Relaxed structures from a DFT study of NH2 adsorbed on Ir(111) precovered with 1.2 (MeCp) per nm²

They can include metastable forms and reference structures, such as a clean host or a free molecule. Learned potentials proposed many of the starting structures, and made any amorphous part.

A slab (C12H16Ir150N), relaxed in rev-vdW-DF2 with the first 100 atoms held:
179
Lattice="13.643 0 0 -6.8215 11.8152 0 0 0 27.5" pbc="T T F"
Ir 1.364 0.788 6
Ir 4.093 0.788 6
Ir 6.821 0.788 6
Ir 9.55 0.788 6
Ir 12.279 0.788 6
Ir 0 3.151 6
Ir 2.729 3.151 6
Ir 5.457 3.151 6
Ir 8.186 3.151 6
Ir 10.914 3.151 6
Ir -1.364 5.514 6
Ir 1.364 5.514 6
Ir 4.093 5.514 6
Ir 6.822 5.514 6
Ir 9.55 5.514 6
Ir -2.729 7.877 6
Ir 0 7.877 6
Ir 2.729 7.877 6
Ir 5.457 7.877 6
Ir 8.186 7.877 6
Ir -4.093 10.24 6
Ir -1.364 10.24 6
Ir 1.364 10.24 6
Ir 4.093 10.24 6
Ir 6.822 10.24 6
Ir 0 0 8.228
Ir 2.729 0 8.228
Ir 5.457 0 8.228
Ir 8.186 0 8.228
Ir 10.914 0 8.228
Ir -1.364 2.363 8.228
Ir 1.364 2.363 8.228
Ir 4.093 2.363 8.228
Ir 6.822 2.363 8.228
Ir 9.55 2.363 8.228
Ir -2.729 4.726 8.228
Ir 0 4.726 8.228
Ir 2.729 4.726 8.228
Ir 5.457 4.726 8.228
Ir 8.186 4.726 8.228
Ir -4.093 7.089 8.228
Ir -1.364 7.089 8.228
Ir 1.364 7.089 8.228
Ir 4.093 7.089 8.228
Ir 6.821 7.089 8.228
Ir -5.457 9.452 8.228
Ir -2.729 9.452 8.228
Ir 0 9.452 8.228
Ir 2.729 9.452 8.228
Ir 5.457 9.452 8.228
Ir 0 1.575 10.456
Ir 2.729 1.575 10.456
Ir 5.457 1.575 10.456
Ir 8.186 1.575 10.456
Ir 10.914 1.575 10.456
Ir -1.364 3.938 10.456
Ir 1.364 3.938 10.456
Ir 4.093 3.938 10.456
Ir 6.822 3.938 10.456
Ir 9.55 3.938 10.456
Ir -2.729 6.301 10.456
Ir 0 6.301 10.456
Ir 2.729 6.301 10.456
Ir 5.457 6.301 10.456
Ir 8.186 6.301 10.456
Ir -4.093 8.665 10.456
Ir -1.364 8.665 10.456
Ir 1.364 8.665 10.456
Ir 4.093 8.665 10.456
Ir 6.821 8.665 10.456
Ir -5.457 11.027 10.456
Ir -2.729 11.027 10.456
Ir 0 11.027 10.456
Ir 2.729 11.027 10.456
Ir 5.457 11.027 10.456
Ir 1.364 0.788 12.684
Ir 4.093 0.788 12.684
Ir 6.821 0.788 12.684
Ir 9.55 0.788 12.684
Ir 12.279 0.788 12.684
Ir 0 3.151 12.684
Ir 2.729 3.151 12.684
Ir 5.457 3.151 12.684
Ir 8.186 3.151 12.684
Ir 10.914 3.151 12.684
Ir -1.364 5.514 12.684
Ir 1.364 5.514 12.684
Ir 4.093 5.514 12.684
Ir 6.822 5.514 12.684
Ir 9.55 5.514 12.684
Ir -2.729 7.877 12.684
Ir 0 7.877 12.684
Ir 2.729 7.877 12.684
Ir 5.457 7.877 12.684
Ir 8.186 7.877 12.684
Ir -4.093 10.24 12.684
Ir -1.364 10.24 12.684
Ir 1.364 10.24 12.684
Ir 4.093 10.24 12.684
Ir 6.822 10.24 12.684
Ir 2.726 0.003 14.916
Ir 8.187 0.002 14.902
Ir 10.917 0.006 14.905
Ir 6.835 2.349 14.927
Ir 1.371 2.355 14.92
Ir 4.08 2.354 14.924
Ir 9.55 2.36 14.889
Ir 12.265 2.352 14.927
Ir -2.716 4.73 14.88
Ir 0.004 4.739 14.912
Ir 2.725 4.732 14.909
Ir 5.452 4.72 14.891
Ir 8.18 4.728 14.884
Ir -4.09 7.098 14.895
Ir -1.349 7.077 14.916
Ir 1.364 7.079 14.915
Ir 4.076 7.069 14.918
Ir 6.82 7.091 14.894
Ir 0.003 9.443 14.904
Ir 2.724 9.434 14.887
Ir -5.457 9.47 14.914
Ir -2.727 9.463 14.909
Ir 5.458 9.451 14.898
Ir -6.808 11.806 14.908
Ir -1.369 11.81 14.91
Ir 1.363 3.922 17.048
Ir 9.549 4.01 17.046
Ir 2.736 10.97 17.043
Ir -0.048 1.589 17.054
Ir 5.503 1.591 17.069
Ir -1.392 3.937 17.071
Ir 4.12 3.951 17.073
Ir 6.828 3.951 17.077
Ir -2.748 6.301 17.079
Ir 5.48 6.287 17.082
Ir 8.178 6.302 17.083
Ir -4.099 8.629 17.058
Ir -1.385 8.674 17.055
Ir 1.368 8.685 17.136
Ir 4.125 8.674 17.056
Ir 6.806 8.651 17.079
Ir 0.006 11.025 17.078
Ir 5.442 11.009 17.076
Ir 8.195 1.593 17.178
Ir 10.899 1.591 17.184
Ir -2.7 11.008 17.156
Ir 2.74 1.598 17.271
Ir -0.036 6.287 17.299
Ir 2.749 6.287 17.281
Ir -5.477 11.004 17.269
N 9.544 1.559 18.785
C 1.381 8.129 19.184
C -3.191 11.289 19.214
C 3.425 0.962 19.258
C 2.02 1.269 19.311
C 2.088 5.844 19.327
C 0.188 7.238 19.279
C 2.554 7.203 19.271
C -4.587 10.729 19.26
C -5.55 11.796 19.311
H 9.546 0.714 19.363
H 9.537 2.398 19.372
C 0.59 5.858 19.372
H 4.201 1.615 19.666
H 3.516 7.532 19.669
H -0.761 7.597 19.683
H -4.77 9.732 19.666
H 1.606 2.169 19.766
H 0.041 3.808 19.836
H 2.655 5.026 19.776
H 1.396 9.028 19.814
H -6.543 11.708 19.754
H -1.249 4.997 20.102
H -2.119 9.62 20.079
H -1.196 11.142 20.051
C -0.165 4.834 20.176
C -2.198 10.711 20.203
H 0.131 4.915 21.238
H -2.519 10.921 21.241

A slab (C12H16Ir150N), relaxed in rev-vdW-DF2 with the first 100 atoms held:
179
Lattice="13.643 0 0 -6.8215 11.8152 0 0 0 27.5" pbc="T T F"
Ir 1.364 0.788 6
Ir 4.093 0.788 6
Ir 6.821 0.788 6
Ir 9.55 0.788 6
Ir 12.279 0.788 6
Ir 0 3.151 6
Ir 2.729 3.151 6
Ir 5.457 3.151 6
Ir 8.186 3.151 6
Ir 10.914 3.151 6
Ir -1.364 5.514 6
Ir 1.364 5.514 6
Ir 4.093 5.514 6
Ir 6.822 5.514 6
Ir 9.55 5.514 6
Ir -2.729 7.877 6
Ir 0 7.877 6
Ir 2.729 7.877 6
Ir 5.457 7.877 6
Ir 8.186 7.877 6
Ir -4.093 10.24 6
Ir -1.364 10.24 6
Ir 1.364 10.24 6
Ir 4.093 10.24 6
Ir 6.822 10.24 6
Ir 0 0 8.228
Ir 2.729 0 8.228
Ir 5.457 0 8.228
Ir 8.186 0 8.228
Ir 10.914 0 8.228
Ir -1.364 2.363 8.228
Ir 1.364 2.363 8.228
Ir 4.093 2.363 8.228
Ir 6.822 2.363 8.228
Ir 9.55 2.363 8.228
Ir -2.729 4.726 8.228
Ir 0 4.726 8.228
Ir 2.729 4.726 8.228
Ir 5.457 4.726 8.228
Ir 8.186 4.726 8.228
Ir -4.093 7.089 8.228
Ir -1.364 7.089 8.228
Ir 1.364 7.089 8.228
Ir 4.093 7.089 8.228
Ir 6.821 7.089 8.228
Ir -5.457 9.452 8.228
Ir -2.729 9.452 8.228
Ir 0 9.452 8.228
Ir 2.729 9.452 8.228
Ir 5.457 9.452 8.228
Ir 0 1.575 10.456
Ir 2.729 1.575 10.456
Ir 5.457 1.575 10.456
Ir 8.186 1.575 10.456
Ir 10.914 1.575 10.456
Ir -1.364 3.938 10.456
Ir 1.364 3.938 10.456
Ir 4.093 3.938 10.456
Ir 6.822 3.938 10.456
Ir 9.55 3.938 10.456
Ir -2.729 6.301 10.456
Ir 0 6.301 10.456
Ir 2.729 6.301 10.456
Ir 5.457 6.301 10.456
Ir 8.186 6.301 10.456
Ir -4.093 8.665 10.456
Ir -1.364 8.665 10.456
Ir 1.364 8.665 10.456
Ir 4.093 8.665 10.456
Ir 6.821 8.665 10.456
Ir -5.457 11.027 10.456
Ir -2.729 11.027 10.456
Ir 0 11.027 10.456
Ir 2.729 11.027 10.456
Ir 5.457 11.027 10.456
Ir 1.364 0.788 12.684
Ir 4.093 0.788 12.684
Ir 6.821 0.788 12.684
Ir 9.55 0.788 12.684
Ir 12.279 0.788 12.684
Ir 0 3.151 12.684
Ir 2.729 3.151 12.684
Ir 5.457 3.151 12.684
Ir 8.186 3.151 12.684
Ir 10.914 3.151 12.684
Ir -1.364 5.514 12.684
Ir 1.364 5.514 12.684
Ir 4.093 5.514 12.684
Ir 6.822 5.514 12.684
Ir 9.55 5.514 12.684
Ir -2.729 7.877 12.684
Ir 0 7.877 12.684
Ir 2.729 7.877 12.684
Ir 5.457 7.877 12.684
Ir 8.186 7.877 12.684
Ir -4.093 10.24 12.684
Ir -1.364 10.24 12.684
Ir 1.364 10.24 12.684
Ir 4.093 10.24 12.684
Ir 6.822 10.24 12.684
Ir 8.183 0.005 14.907
Ir 10.917 0.008 14.9
Ir 1.364 2.368 14.911
Ir 4.102 2.371 14.922
Ir 6.835 2.354 14.922
Ir 9.551 2.364 14.89
Ir 12.266 2.355 14.92
Ir -2.72 4.734 14.889
Ir 0.011 4.718 14.906
Ir 2.733 4.721 14.917
Ir 5.439 4.713 14.911
Ir 8.18 4.731 14.886
Ir -4.084 7.104 14.9
Ir -1.356 7.105 14.914
Ir 1.376 7.076 14.913
Ir 4.081 7.069 14.908
Ir 6.821 7.088 14.895
Ir -0.015 9.442 14.915
Ir 2.726 9.436 14.877
Ir 5.459 9.448 14.897
Ir -5.444 9.453 14.903
Ir -2.721 9.455 14.917
Ir -6.818 11.813 14.896
Ir -4.075 11.814 14.92
Ir -1.373 11.804 14.915
Ir 5.499 6.319 17.05
Ir 2.733 10.957 17.039
Ir -0.029 1.564 17.078
Ir 2.721 1.556 17.064
Ir 5.494 1.583 17.075
Ir -1.375 3.937 17.076
Ir 6.846 3.941 17.072
Ir 9.55 4.01 17.051
Ir -2.722 6.273 17.06
Ir -0.019 6.301 17.056
Ir 8.173 6.302 17.076
Ir -4.121 8.653 17.147
Ir 1.388 8.666 17.066
Ir 4.097 8.681 17.074
Ir 6.809 8.668 17.074
Ir -5.495 11.045 17.062
Ir 0.036 11.041 17.063
Ir 5.46 11.018 17.085
Ir 8.207 1.593 17.178
Ir 10.906 1.588 17.175
Ir 1.337 3.919 17.161
Ir 4.112 3.916 17.272
Ir 2.724 6.32 17.268
Ir -1.348 8.648 17.272
Ir -2.737 11.052 17.27
N 9.561 1.548 18.785
C 1.832 4.205 19.221
C -3.643 8.928 19.213
C 3.226 3.642 19.266
C 4.194 4.704 19.312
C 2.046 5.693 19.264
C 3.451 5.995 19.31
C -2.251 8.363 19.262
C -1.282 9.425 19.313
C -3.43 10.415 19.262
C -2.025 10.717 19.314
H 9.569 0.701 19.359
H 9.565 2.384 19.375
H 3.406 2.645 19.675
H 1.276 6.35 19.673
H 3.874 6.901 19.745
H -2.075 7.363 19.666
H -4.205 11.07 19.667
H 5.189 4.615 19.75
H -0.29 9.336 19.757
H -1.602 11.618 19.758
H 8.889 7.266 20.049
H 8.004 8.807 20.05
H 0.725 2.545 20.069
H -0.159 4.085 20.068
C 0.834 3.631 20.207
C -4.647 8.351 20.192
H 1.167 3.823 21.245
H -4.319 8.54 21.232

A slab (C12H16Ir150N), relaxed in rev-vdW-DF2 with the first 100 atoms held:
179
Lattice="13.643 0 0 -6.8215 11.8152 0 0 0 27.5" pbc="T T F"
Ir 1.364 0.788 6
Ir 4.093 0.788 6
Ir 6.821 0.788 6
Ir 9.55 0.788 6
Ir 12.279 0.788 6
Ir 0 3.151 6
Ir 2.729 3.151 6
Ir 5.457 3.151 6
Ir 8.186 3.151 6
Ir 10.914 3.151 6
Ir -1.364 5.514 6
Ir 1.364 5.514 6
Ir 4.093 5.514 6
Ir 6.822 5.514 6
Ir 9.55 5.514 6
Ir -2.729 7.877 6
Ir 0 7.877 6
Ir 2.729 7.877 6
Ir 5.457 7.877 6
Ir 8.186 7.877 6
Ir -4.093 10.24 6
Ir -1.364 10.24 6
Ir 1.364 10.24 6
Ir 4.093 10.24 6
Ir 6.822 10.24 6
Ir 0 0 8.228
Ir 2.729 0 8.228
Ir 5.457 0 8.228
Ir 8.186 0 8.228
Ir 10.914 0 8.228
Ir -1.364 2.363 8.228
Ir 1.364 2.363 8.228
Ir 4.093 2.363 8.228
Ir 6.822 2.363 8.228
Ir 9.55 2.363 8.228
Ir -2.729 4.726 8.228
Ir 0 4.726 8.228
Ir 2.729 4.726 8.228
Ir 5.457 4.726 8.228
Ir 8.186 4.726 8.228
Ir -4.093 7.089 8.228
Ir -1.364 7.089 8.228
Ir 1.364 7.089 8.228
Ir 4.093 7.089 8.228
Ir 6.821 7.089 8.228
Ir -5.457 9.452 8.228
Ir -2.729 9.452 8.228
Ir 0 9.452 8.228
Ir 2.729 9.452 8.228
Ir 5.457 9.452 8.228
Ir 0 1.575 10.456
Ir 2.729 1.575 10.456
Ir 5.457 1.575 10.456
Ir 8.186 1.575 10.456
Ir 10.914 1.575 10.456
Ir -1.364 3.938 10.456
Ir 1.364 3.938 10.456
Ir 4.093 3.938 10.456
Ir 6.822 3.938 10.456
Ir 9.55 3.938 10.456
Ir -2.729 6.301 10.456
Ir 0 6.301 10.456
Ir 2.729 6.301 10.456
Ir 5.457 6.301 10.456
Ir 8.186 6.301 10.456
Ir -4.093 8.665 10.456
Ir -1.364 8.665 10.456
Ir 1.364 8.665 10.456
Ir 4.093 8.665 10.456
Ir 6.821 8.665 10.456
Ir -5.457 11.027 10.456
Ir -2.729 11.027 10.456
Ir 0 11.027 10.456
Ir 2.729 11.027 10.456
Ir 5.457 11.027 10.456
Ir 1.364 0.788 12.684
Ir 4.093 0.788 12.684
Ir 6.821 0.788 12.684
Ir 9.55 0.788 12.684
Ir 12.279 0.788 12.684
Ir 0 3.151 12.684
Ir 2.729 3.151 12.684
Ir 5.457 3.151 12.684
Ir 8.186 3.151 12.684
Ir 10.914 3.151 12.684
Ir -1.364 5.514 12.684
Ir 1.364 5.514 12.684
Ir 4.093 5.514 12.684
Ir 6.822 5.514 12.684
Ir 9.55 5.514 12.684
Ir -2.729 7.877 12.684
Ir 0 7.877 12.684
Ir 2.729 7.877 12.684
Ir 5.457 7.877 12.684
Ir 8.186 7.877 12.684
Ir -4.093 10.24 12.684
Ir -1.364 10.24 12.684
Ir 1.364 10.24 12.684
Ir 4.093 10.24 12.684
Ir 6.822 10.24 12.684
Ir 8.189 0.006 14.899
Ir 10.919 0.004 14.905
Ir 1.357 2.37 14.923
Ir 4.092 2.366 14.911
Ir 6.835 2.355 14.916
Ir 9.553 2.36 14.891
Ir 12.268 2.351 14.925
Ir -2.72 4.73 14.888
Ir 0.019 4.711 14.911
Ir 2.727 4.719 14.916
Ir 5.447 4.72 14.903
Ir 8.178 4.736 14.893
Ir -4.097 7.108 14.9
Ir -1.364 7.089 14.892
Ir 1.383 7.066 14.909
Ir 4.085 7.076 14.914
Ir 6.819 7.101 14.906
Ir -2.748 9.441 14.914
Ir 0 9.448 14.895
Ir 2.732 9.437 14.875
Ir 5.471 9.435 14.922
Ir 8.183 9.449 14.921
Ir -6.817 11.806 14.911
Ir -4.1 11.81 14.907
Ir -1.365 11.814 14.895
Ir 9.555 4.011 17.049
Ir -0.036 6.314 17.047
Ir 2.718 10.958 17.04
Ir 2.733 1.545 17.065
Ir -0.036 1.567 17.081
Ir 5.484 1.563 17.075
Ir -1.389 3.94 17.076
Ir 4.118 3.918 17.141
Ir 6.834 3.938 17.073
Ir -2.706 6.304 17.07
Ir 5.469 6.296 17.055
Ir 8.178 6.271 17.051
Ir -1.343 8.659 17.07
Ir 1.358 8.676 17.067
Ir 4.069 8.669 17.075
Ir 0 11.018 17.085
Ir 5.422 11.04 17.067
Ir -2.695 11.05 17.058
Ir 8.194 1.589 17.172
Ir 10.894 1.589 17.182
Ir -5.452 11.052 17.164
Ir 1.342 3.921 17.274
Ir 2.726 6.322 17.298
Ir -4.058 8.673 17.297
Ir 6.791 8.668 17.259
N 9.539 1.55 18.784
C 3.622 4.181 19.188
C -5.465 10.436 19.206
C 2.238 3.619 19.268
C 1.285 4.694 19.323
C 3.436 5.659 19.283
C 7.41 8.167 19.3
C 8.897 8.157 19.318
C -4.277 9.519 19.332
C 6.981 9.54 19.265
H 9.533 0.703 19.36
H 9.535 2.387 19.373
C 2.036 5.99 19.37
H 2.048 2.619 19.662
H 4.216 6.304 19.692
H 6.829 7.348 19.728
H 6.025 9.888 19.659
H -2.672 10.931 19.711
H 4.397 3.721 19.812
H 0.291 4.609 19.767
H -4.187 7.327 19.755
H 0.477 7.412 19.87
H -5.473 11.321 19.857
H -2.244 9.231 20.02
H 2.133 8.036 20.06
C -3.057 9.966 20.087
C 1.5 7.144 20.174
H 1.481 6.86 21.243
H -3.329 10.106 21.151

A slab (C12H16Ir150N), relaxed in rev-vdW-DF2 with the first 100 atoms held:
179
Lattice="13.643 0 0 -6.8215 11.8152 0 0 0 27.5" pbc="T T F"
Ir 1.364 0.788 6
Ir 4.093 0.788 6
Ir 6.821 0.788 6
Ir 9.55 0.788 6
Ir 12.279 0.788 6
Ir 0 3.151 6
Ir 2.729 3.151 6
Ir 5.457 3.151 6
Ir 8.186 3.151 6
Ir 10.914 3.151 6
Ir -1.364 5.514 6
Ir 1.364 5.514 6
Ir 4.093 5.514 6
Ir 6.822 5.514 6
Ir 9.55 5.514 6
Ir -2.729 7.877 6
Ir 0 7.877 6
Ir 2.729 7.877 6
Ir 5.457 7.877 6
Ir 8.186 7.877 6
Ir -4.093 10.24 6
Ir -1.364 10.24 6
Ir 1.364 10.24 6
Ir 4.093 10.24 6
Ir 6.822 10.24 6
Ir 0 0 8.228
Ir 2.729 0 8.228
Ir 5.457 0 8.228
Ir 8.186 0 8.228
Ir 10.914 0 8.228
Ir -1.364 2.363 8.228
Ir 1.364 2.363 8.228
Ir 4.093 2.363 8.228
Ir 6.822 2.363 8.228
Ir 9.55 2.363 8.228
Ir -2.729 4.726 8.228
Ir 0 4.726 8.228
Ir 2.729 4.726 8.228
Ir 5.457 4.726 8.228
Ir 8.186 4.726 8.228
Ir -4.093 7.089 8.228
Ir -1.364 7.089 8.228
Ir 1.364 7.089 8.228
Ir 4.093 7.089 8.228
Ir 6.821 7.089 8.228
Ir -5.457 9.452 8.228
Ir -2.729 9.452 8.228
Ir 0 9.452 8.228
Ir 2.729 9.452 8.228
Ir 5.457 9.452 8.228
Ir 0 1.575 10.456
Ir 2.729 1.575 10.456
Ir 5.457 1.575 10.456
Ir 8.186 1.575 10.456
Ir 10.914 1.575 10.456
Ir -1.364 3.938 10.456
Ir 1.364 3.938 10.456
Ir 4.093 3.938 10.456
Ir 6.822 3.938 10.456
Ir 9.55 3.938 10.456
Ir -2.729 6.301 10.456
Ir 0 6.301 10.456
Ir 2.729 6.301 10.456
Ir 5.457 6.301 10.456
Ir 8.186 6.301 10.456
Ir -4.093 8.665 10.456
Ir -1.364 8.665 10.456
Ir 1.364 8.665 10.456
Ir 4.093 8.665 10.456
Ir 6.821 8.665 10.456
Ir -5.457 11.027 10.456
Ir -2.729 11.027 10.456
Ir 0 11.027 10.456
Ir 2.729 11.027 10.456
Ir 5.457 11.027 10.456
Ir 1.364 0.788 12.684
Ir 4.093 0.788 12.684
Ir 6.821 0.788 12.684
Ir 9.55 0.788 12.684
Ir 12.279 0.788 12.684
Ir 0 3.151 12.684
Ir 2.729 3.151 12.684
Ir 5.457 3.151 12.684
Ir 8.186 3.151 12.684
Ir 10.914 3.151 12.684
Ir -1.364 5.514 12.684
Ir 1.364 5.514 12.684
Ir 4.093 5.514 12.684
Ir 6.822 5.514 12.684
Ir 9.55 5.514 12.684
Ir -2.729 7.877 12.684
Ir 0 7.877 12.684
Ir 2.729 7.877 12.684
Ir 5.457 7.877 12.684
Ir 8.186 7.877 12.684
Ir -4.093 10.24 12.684
Ir -1.364 10.24 12.684
Ir 1.364 10.24 12.684
Ir 4.093 10.24 12.684
Ir 6.822 10.24 12.684
Ir 6.837 2.349 14.924
Ir -1.358 2.369 14.873
Ir 1.374 2.364 14.894
Ir 4.099 2.364 14.895
Ir 9.542 2.356 14.902
Ir -2.727 4.734 14.899
Ir 0.009 4.737 14.89
Ir 2.733 4.747 14.915
Ir 5.458 4.735 14.91
Ir 8.186 4.726 14.893
Ir -4.096 7.107 14.916
Ir -1.365 7.102 14.907
Ir 1.384 7.09 14.911
Ir 4.091 7.096 14.919
Ir 6.816 7.09 14.906
Ir -5.448 9.444 14.915
Ir -0.005 9.441 14.9
Ir -2.734 9.451 14.913
Ir 5.443 9.451 14.918
Ir -6.817 11.811 14.9
Ir -4.078 11.803 14.906
Ir -1.383 11.811 14.904
Ir 1.359 11.81 14.894
Ir 4.083 11.805 14.901
Ir 2.744 9.462 14.951
Ir 10.98 1.617 17.04
Ir -0.033 11.011 17.029
Ir 0.003 1.587 17.079
Ir 2.727 1.596 17.072
Ir 5.45 1.596 17.08
Ir -1.357 3.942 17.075
Ir 1.348 3.926 17.081
Ir 4.09 3.901 17.059
Ir 6.841 3.925 17.08
Ir 9.556 3.943 17.082
Ir -2.727 6.257 17.064
Ir -0.013 6.286 17.07
Ir 8.18 6.278 17.075
Ir 1.331 8.677 17.054
Ir 6.827 8.675 17.056
Ir -5.495 11.058 17.05
Ir 5.466 11.06 17.08
Ir 8.179 1.576 17.184
Ir 5.488 6.282 17.152
Ir -1.346 8.644 17.168
Ir 2.705 11.07 17.152
Ir 2.712 6.276 17.266
Ir -4.121 8.638 17.265
Ir 4.096 8.701 17.276
Ir -2.736 11.059 17.275
N 8.903 0.431 18.791
C 5.013 6.554 19.213
C -1.865 8.943 19.22
C 3.62 5.99 19.256
C 2.653 7.052 19.311
C 4.801 8.041 19.262
C 3.396 8.344 19.313
C -3.256 8.372 19.259
C -4.228 9.431 19.303
C -2.086 10.431 19.267
C -3.493 10.726 19.306
H 8.178 0.026 19.389
H 9.635 0.865 19.362
H 3.44 4.99 19.657
H -3.431 7.373 19.666
H 5.572 8.698 19.672
H -5.222 9.339 19.743
H -1.328 11.091 19.694
H -3.922 11.628 19.744
H 1.665 6.955 19.762
H 2.981 9.246 19.765
H 6.116 4.888 20.052
H 7.008 6.422 20.05
H -0.768 7.291 20.092
H 0.112 8.842 20.098
C 6.013 5.974 20.194
C -0.879 8.378 20.224
H 5.686 6.164 21.233
H -1.226 8.571 21.257

A slab (C12H14Ir150), relaxed in rev-vdW-DF2 with the first 100 atoms held:
176
Lattice="13.643 0 0 -6.8215 11.8152 0 0 0 27.5" pbc="T T F"
Ir 1.364 0.788 6
Ir 4.093 0.788 6
Ir 6.821 0.788 6
Ir 9.55 0.788 6
Ir 12.279 0.788 6
Ir 0 3.151 6
Ir 2.729 3.151 6
Ir 5.457 3.151 6
Ir 8.186 3.151 6
Ir 10.914 3.151 6
Ir -1.364 5.514 6
Ir 1.364 5.514 6
Ir 4.093 5.514 6
Ir 6.822 5.514 6
Ir 9.55 5.514 6
Ir -2.729 7.877 6
Ir 0 7.877 6
Ir 2.729 7.877 6
Ir 5.457 7.877 6
Ir 8.186 7.877 6
Ir -4.093 10.24 6
Ir -1.364 10.24 6
Ir 1.364 10.24 6
Ir 4.093 10.24 6
Ir 6.822 10.24 6
Ir 0 0 8.228
Ir 2.729 0 8.228
Ir 5.457 0 8.228
Ir 8.186 0 8.228
Ir 10.914 0 8.228
Ir -1.364 2.363 8.228
Ir 1.364 2.363 8.228
Ir 4.093 2.363 8.228
Ir 6.822 2.363 8.228
Ir 9.55 2.363 8.228
Ir -2.729 4.726 8.228
Ir 0 4.726 8.228
Ir 2.729 4.726 8.228
Ir 5.457 4.726 8.228
Ir 8.186 4.726 8.228
Ir -4.093 7.089 8.228
Ir -1.364 7.089 8.228
Ir 1.364 7.089 8.228
Ir 4.093 7.089 8.228
Ir 6.821 7.089 8.228
Ir -5.457 9.452 8.228
Ir -2.729 9.452 8.228
Ir 0 9.452 8.228
Ir 2.729 9.452 8.228
Ir 5.457 9.452 8.228
Ir 0 1.575 10.456
Ir 2.729 1.575 10.456
Ir 5.457 1.575 10.456
Ir 8.186 1.575 10.456
Ir 10.914 1.575 10.456
Ir -1.364 3.938 10.456
Ir 1.364 3.938 10.456
Ir 4.093 3.938 10.456
Ir 6.822 3.938 10.456
Ir 9.55 3.938 10.456
Ir -2.729 6.301 10.456
Ir 0 6.301 10.456
Ir 2.729 6.301 10.456
Ir 5.457 6.301 10.456
Ir 8.186 6.301 10.456
Ir -4.093 8.665 10.456
Ir -1.364 8.665 10.456
Ir 1.364 8.665 10.456
Ir 4.093 8.665 10.456
Ir 6.821 8.665 10.456
Ir -5.457 11.027 10.456
Ir -2.729 11.027 10.456
Ir 0 11.027 10.456
Ir 2.729 11.027 10.456
Ir 5.457 11.027 10.456
Ir 1.364 0.788 12.684
Ir 4.093 0.788 12.684
Ir 6.821 0.788 12.684
Ir 9.55 0.788 12.684
Ir 12.279 0.788 12.684
Ir 0 3.151 12.684
Ir 2.729 3.151 12.684
Ir 5.457 3.151 12.684
Ir 8.186 3.151 12.684
Ir 10.914 3.151 12.684
Ir -1.364 5.514 12.684
Ir 1.364 5.514 12.684
Ir 4.093 5.514 12.684
Ir 6.822 5.514 12.684
Ir 9.55 5.514 12.684
Ir -2.729 7.877 12.684
Ir 0 7.877 12.684
Ir 2.729 7.877 12.684
Ir 5.457 7.877 12.684
Ir 8.186 7.877 12.684
Ir -4.093 10.24 12.684
Ir -1.364 10.24 12.684
Ir 1.364 10.24 12.684
Ir 4.093 10.24 12.684
Ir 6.822 10.24 12.684
Ir 2.727 0.002 14.917
Ir -1.356 2.362 14.9
Ir 1.377 2.358 14.917
Ir 4.075 2.357 14.921
Ir 6.815 2.359 14.899
Ir 9.55 2.361 14.891
Ir -2.722 4.729 14.888
Ir 0.006 4.745 14.915
Ir 2.725 4.738 14.911
Ir 5.451 4.726 14.894
Ir 8.186 4.727 14.891
Ir -4.091 7.096 14.899
Ir -1.35 7.078 14.918
Ir 1.365 7.086 14.918
Ir 4.076 7.076 14.922
Ir 6.821 7.091 14.897
Ir 0.001 9.444 14.905
Ir 2.725 9.442 14.907
Ir -5.455 9.469 14.915
Ir -2.728 9.461 14.911
Ir 5.459 9.452 14.899
Ir -6.804 11.806 14.907
Ir -1.375 11.809 14.908
Ir 1.363 11.809 14.892
Ir 4.097 11.812 14.896
Ir 1.362 3.923 17.05
Ir -0.04 1.593 17.051
Ir 5.497 1.597 17.066
Ir 8.19 1.577 17.078
Ir 10.908 1.577 17.081
Ir -1.395 3.925 17.07
Ir 6.833 3.94 17.079
Ir 9.547 3.934 17.078
Ir 4.121 3.951 17.075
Ir -2.754 6.286 17.078
Ir 5.479 6.292 17.082
Ir 8.184 6.29 17.085
Ir -4.099 8.623 17.063
Ir 6.81 8.648 17.081
Ir -1.388 8.67 17.057
Ir 1.369 8.7 17.137
Ir 4.128 8.685 17.062
Ir 0.013 11.04 17.072
Ir 2.733 11.047 17.082
Ir 5.436 11.023 17.074
Ir -2.7 11.009 17.157
Ir 2.741 1.6 17.267
Ir -0.034 6.29 17.295
Ir 2.75 6.296 17.28
Ir -5.478 11.005 17.264
C 1.384 8.145 19.186
C -3.192 11.29 19.215
C 3.423 0.963 19.258
C 2.019 1.269 19.308
C 2.086 5.859 19.327
C 2.555 7.217 19.272
C 0.189 7.256 19.277
C -4.587 10.73 19.26
C -5.551 11.796 19.309
C 0.588 5.874 19.37
H 4.198 1.616 19.666
H 3.516 7.544 19.672
H -0.761 7.616 19.676
H -4.772 9.733 19.666
H -6.545 11.709 19.749
H 1.604 2.168 19.763
H 0.035 3.828 19.839
H 2.652 5.042 19.779
H 1.4 9.046 19.811
H -1.254 5.018 20.104
H -2.117 9.623 20.08
H -1.197 11.147 20.054
C -0.169 4.855 20.177
C -2.197 10.713 20.203
H 0.128 4.936 21.239
H -2.52 10.922 21.24
